Relaxed surfaces of Y2PdGe6 (C2/m)

Miller indices refer to the conventional cell with roughly a = 8.0 Å, b = 8.2 Å, c = 11.0 Å, beta = 100.5°. A slab's termination, or an adsorbate's site, needn't be the most stable one. Unless it was free, the lattice is the bulk crystal's, which may come from another functional.

A (001) slab (12 Ge, 2 Pd and 4 Y atoms), relaxed in r2SCAN:
18
Lattice="5.744 0 0 -0.0962 5.7432 0 0 0 23.6663" pbc="T T F"
Ge 3.577 0.974 7.383
Ge 0.914 3.593 7.383
Ge 3.336 3.392 7.973
Ge 1.217 1.237 8.282
Pd 5.065 5.15 8.602
Y 4.953 2.201 10.198
Y 2.117 4.989 10.198
Ge 2.071 2.106 10.881
Ge 4.947 5.031 11.103
Ge 0.7 0.712 12.564
Ge 3.577 3.637 12.785
Y 3.531 0.754 13.469
Y 0.695 3.543 13.469
Pd 0.583 0.593 15.064
Ge 4.431 4.506 15.384
Ge 2.312 2.351 15.693
Ge 4.734 2.151 16.283
Ge 2.071 4.77 16.283

A (11-1) slab (24 Ge, 4 Pd and 8 Y atoms), relaxed in r2SCAN with the first 18 atoms held:
36
Lattice="5.744 0 0 -1.4944 11.6496 0 0 0 24.2239" pbc="T T F"
Ge -0.583 6.904 10.022
Ge 1.956 6.902 10.012
Pd 0.713 3.141 10.152
Ge 3.511 10.782 10.164
Y 3.588 1.899 10.64
Y 0.662 9.751 10.612
Ge 0.739 0.868 11.088
Pd 3.536 8.509 11.1
Ge 2.293 4.748 11.24
Ge 4.832 4.746 11.23
Ge -0.626 8.098 12.995
Ge 1.913 8.089 12.988
Ge 0.653 11.634 12.983
Y 0.657 2.968 13.317
Y 3.496 10.813 13.269
Ge 3.5 2.146 13.602
Ge 2.24 5.691 13.597
Ge 4.78 5.682 13.59
Ge 2.038 6.043 7.605
Ge -0.575 6.174 7.561
Ge 0.702 9.693 7.627
Y 3.539 8.675 7.988
Y 0.855 0.787 8.105
Ge 2.19 3.528 8.081
Ge 2.194 11.601 8.177
Ge 4.637 3.954 8.585
Ge -0.672 8.959 15.413
Ge 1.818 9.057 15.355
Pd 0.623 5.146 15.486
Ge 4.829 1.406 15.803
Y 2.029 0.256 15.856
Y 3.535 4.082 15.897
Pd 3.479 10.689 16.027
Ge 2.348 6.796 16.149
Ge 0.878 2.868 16.403
Ge 4.809 6.775 16.57

A (110) slab (24 Ge, 4 Pd and 8 Y atoms), relaxed in r2SCAN with the first 12 atoms held:
36
Lattice="5.744 0 0 -1.3982 10.9115 0 0 0 26.1921" pbc="T T F"
Ge 3.5 0.417 11.626
Y 0.657 1.274 11.779
Pd 3.536 7.191 12.553
Y 0.662 8.514 12.735
Ge 3.511 9.632 12.848
Ge 4.78 3.508 13.344
Ge 2.24 3.513 13.355
Ge -0.626 5.906 14.006
Ge 1.913 5.902 13.995
Ge -0.756 10.694 14.502
Y 3.492 0.901 14.616
Pd 0.617 2.223 14.797
Ge 2.308 4.499 8.121
Ge 4.821 4.453 8.052
Ge -0.619 6.924 8.27
Ge 1.963 6.967 8.292
Ge 0.557 0.43 8.787
Y 3.555 1.715 8.972
Pd 0.693 2.888 9.074
Y 3.588 8.92 9.875
Ge 0.742 9.895 9.985
Ge 2.286 3.833 10.827
Ge 4.822 3.836 10.82
Ge -0.602 6.319 10.77
Ge 1.935 6.329 10.771
Y 3.497 8.13 15.539
Ge 0.653 9.013 15.631
Ge -0.68 5.474 16.544
Ge 1.861 5.474 16.532
Ge 2.204 2.985 16.677
Ge 4.771 2.992 16.706
Ge 2.002 10.449 17.334
Y 0.526 0.516 17.377
Pd 3.448 6.724 17.957
Y 0.589 7.833 18.203
Ge 3.579 9.056 18.654
